Relaxed structures from a DFT study of the aqueous cleavage of the Si-O bond of Si(OH)2F-OSi(OH)3 (a cluster model of SiO2) by HF with H3PO4; 3 further explicit waters, its parts already together

They can include metastable forms and fragments. Learned potentials proposed many of the starting structures.

The reactants' complex (2 F, 15 H, 13 O, 1 P and 2 Si atoms, singlet), relaxed in B3LYP-D4 in a continuum of water:
33
pbc="F F F"
O 2.128 1.514 2.02
Si 1.029 0.392 2.424
O -0.451 0.902 1.928
O 0.988 0.232 4.044
O 1.366 -1.048 1.741
Si 1.32 -2.155 0.566
O 2.213 -1.769 -0.724
O -0.216 -2.541 0.223
F 2.024 -3.46 1.18
F 1.542 0.309 -2.264
O -1.261 -1.955 -2.091
P -1.83 -0.577 -2.174
O -2.964 -0.295 -1.114
O -0.796 0.558 -2.062
O -2.587 -0.444 -3.565
O 2.005 2.416 -0.578
O -2.194 -1.007 1.319
O -0.564 2.342 -0.242
H 2.183 1.829 1.086
H -1.168 0.217 1.805
H 1.732 -0.18 4.507
H 1.98 -1.001 -1.296
H -0.581 -2.382 -0.704
H -0.784 1.651 -0.964
H 0.467 0.386 -2.212
H -2.73 -0.536 -0.166
H -1.559 -1.724 1.076
H 2.526 3.168 -0.903
H 0.42 2.549 -0.397
H -2.828 -1.391 1.944
H -2.891 0.453 -3.788
H 2.065 1.711 -1.258
H -0.584 1.835 0.638

The products' complex (2 F, 15 H, 13 O, 1 P and 2 Si atoms, singlet), relaxed in B3LYP-D4 in a continuum of water:
33
pbc="F F F"
O -1.507 0.179 -3.154
Si -0.469 -0.342 -2.01
O 0.492 -1.421 -2.767
O 0.502 0.869 -1.442
O -1.319 -0.986 -0.775
Si 1.522 -3.46 0.354
O 2.107 -2.343 -0.648
O 0.969 -2.941 1.762
F 0.412 -4.263 -0.475
F 2.63 -4.568 0.673
O -1.071 1.698 2.199
P -0.111 0.503 2.489
O -0.279 0.241 4.036
O 1.36 0.979 2.275
O -0.448 -0.75 1.754
O -3.095 2.067 -1.867
O -1.047 2.71 -0.173
O 2.534 0.148 0.127
H -2.166 0.839 -2.836
H 1.142 -1.873 -2.19
H 0.046 1.608 -0.966
H 2.393 -1.448 -0.302
H 0.425 -2.099 1.805
H 1.888 0.514 -0.538
H -1.067 2.102 1.262
H -0.089 0.991 4.626
H 3.394 0.559 -0.056
H -3.874 1.678 -1.436
H -3.445 2.797 -2.404
H -1.866 2.592 -0.719
H -0.824 3.654 -0.209
H -0.998 -0.868 0.153
H 1.856 0.633 1.453

An intermediate (2 F, 15 H, 13 O, 1 P and 2 Si atoms, singlet), relaxed in B3LYP-D4 in a continuum of water:
33
pbc="F F F"
O 1.13 3.103 0.365
Si 0.544 1.969 1.406
O -1.045 1.827 1.069
O 0.764 2.566 2.911
O 1.312 0.567 1.167
Si 1.365 -1.008 1.684
O -0.101 -1.864 1.552
O 2.795 -1.713 2.137
F 0.977 -0.581 3.3
F 1.692 -1.52 0.055
O 0.274 -0.529 -1.879
P -1.254 -0.913 -1.732
O -1.647 -0.653 -0.224
O -2.079 -0.083 -2.643
O -1.416 -2.432 -2.021
O 0.721 2.283 -2.241
O -0.449 -3.957 -0.226
O -1.685 2.436 -2.733
H 2.03 3.44 0.5
H -1.342 1.058 0.543
H 0.723 1.935 3.647
H -0.6 -1.92 2.382
H 2.981 -1.647 3.085
H -2.168 2.879 -2.013
H 0.885 -0.914 -1.187
H -1.136 -1.182 0.466
H -0.285 -3.316 0.507
H 0.782 1.309 -2.144
H -1.93 1.438 -2.7
H -1.102 -4.586 0.119
H -1.037 -3.088 -1.311
H 0.923 2.645 -1.344
H -0.621 2.452 -2.496

An intermediate (2 F, 15 H, 13 O, 1 P and 2 Si atoms, singlet), relaxed in B3LYP-D4 in a continuum of water:
33
pbc="F F F"
O -1.41 0.818 -2.019
Si -0.258 -0.304 -1.892
O -0.237 -1.234 -3.217
O 1.22 0.35 -1.61
O -0.588 -1.308 -0.583
Si -0.481 -3.116 -0.151
O 0.775 -2.7 0.871
O -0.273 -3.44 -1.762
F -0.403 -4.739 0.292
F -1.991 -2.98 0.437
O -1.45 2.445 1.846
P -0.683 1.086 2.099
O -0.964 0.81 3.641
O 0.798 1.268 1.839
O -1.344 -0.055 1.363
O 1.437 2.718 -0.416
O -1.19 3.148 -0.689
O 2.151 -0.533 0.736
H -1.363 1.69 -1.545
H -0.237 -2.195 -2.995
H 1.314 1.297 -1.307
H 1.159 -3.433 1.378
H -0.159 -4.375 -1.99
H 1.994 -0.278 -0.219
H -1.409 2.773 0.896
H -0.556 1.447 4.253
H 1.608 0.189 1.269
H 1.332 2.335 0.487
H 2.251 3.244 -0.411
H -0.207 3.259 -0.71
H -1.579 3.962 -1.047
H -0.908 -0.733 0.304
H 1.653 -1.416 0.852
